Relaxed crystal structures

CaV4O9 (P4/n), relaxed in r2SCANh:
{"group": "P4/n", "origin": 2, "cell": {"a": 8.277, "c": 5.011}, "sites": [["Ca", "2c", 0.25, 0.25, 0.3371], ["V", "8g", 0.0365, 0.659, 0.1291], ["O", "2a", 0.25, 0.75, 0], ["O", "8g", 0.0004, 0.3227, 0.559], ["O", "8g", 0.0434, 0.1431, 0.0342]]}

Ba(VO)2(PO4)2 (Cc), relaxed in r2SCAN+U:
{"group": "Cc", "cell": {"a": 25.434, "b": 4.506, "c": 17.916, "beta": 134.63}, "sites": [["Ba", "4a", 0, 0.1259, 0], ["Ba", "4a", 0.2441, 0.3094, 0.4998], ["V", "4a", 0.0467, 0.4742, 0.3721], ["V", "4a", 0.1753, 0.2691, 0.7243], ["V", "4a", 0.3248, 0.2199, 0.7749], ["V", "4a", 0.4482, 0.0212, 0.1228], ["P", "4a", 0.0778, 0.0111, 0.2702], ["P", "4a", 0.1925, 0.2323, 0.1095], ["P", "4a", 0.3069, 0.2751, 0.3856], ["P", "4a", 0.4191, 0.4773, 0.2264], ["O", "4a", 0.0209, 0.1839, 0.168], ["O", "4a", 0.0409, 0.2827, 0.7603], ["O", "4a", 0.0429, 0.3342, 0.4498], ["O", "4a", 0.0963, 0.4224, 0.6425], ["O", "4a", 0.1026, 0.1924, 0.3642], ["O", "4a", 0.1464, 0.0586, 0.12], ["O", "4a", 0.1488, 0.325, 0.9955], ["O", "4a", 0.1498, 0.0556, 0.7993], ["O", "4a", 0.2214, 0.48, 0.6775], ["O", "4a", 0.2404, 0.459, 0.3482], ["O", "4a", 0.2581, 0.0428, 0.1457], ["O", "4a", 0.2778, 0.0129, 0.8181], ["O", "4a", 0.3508, 0.4449, 0.7056], ["O", "4a", 0.3506, 0.1901, 0.4997], ["O", "4a", 0.3528, 0.4504, 0.3753], ["O", "4a", 0.3895, 0.2976, 0.1299], ["O", "4a", 0.4029, 0.0601, 0.8564], ["O", "4a", 0.4542, 0.1659, 0.0479], ["O", "4a", 0.4549, 0.2266, 0.7343], ["O", "4a", 0.4776, 0.3108, 0.3295]]}

Ba(VO)2(AsO4)2 (P21/c), relaxed in r2SCAN+U:
{"group": "P2_1/c", "cell": {"a": 5.449, "b": 9.486, "c": 16.217, "beta": 93.03}, "sites": [["Ba", "4e", 0.0087, 0.2169, 0.3147], ["V", "4e", 0.127, 0.1864, 0.5584], ["V", "4e", 0.453, 0.5537, 0.3335], ["As", "4e", 0.3697, 0.5859, 0.8415], ["As", "4e", 0.3925, 0.6858, 0.5293], ["O", "4e", 0.0961, 0.5579, 0.8841], ["O", "4e", 0.1458, 0.7045, 0.0268], ["O", "4e", 0.1767, 0.1825, 0.12], ["O", "4e", 0.2045, 0.0171, 0.7925], ["O", "4e", 0.3561, 0.0405, 0.2676], ["O", "4e", 0.3284, 0.2352, 0.463], ["O", "4e", 0.3556, 0.5844, 0.4456], ["O", "4e", 0.3843, 0.055, 0.5951], ["O", "4e", 0.3584, 0.607, 0.6221], ["O", "4e", 0.3773, 0.7467, 0.7969]]}
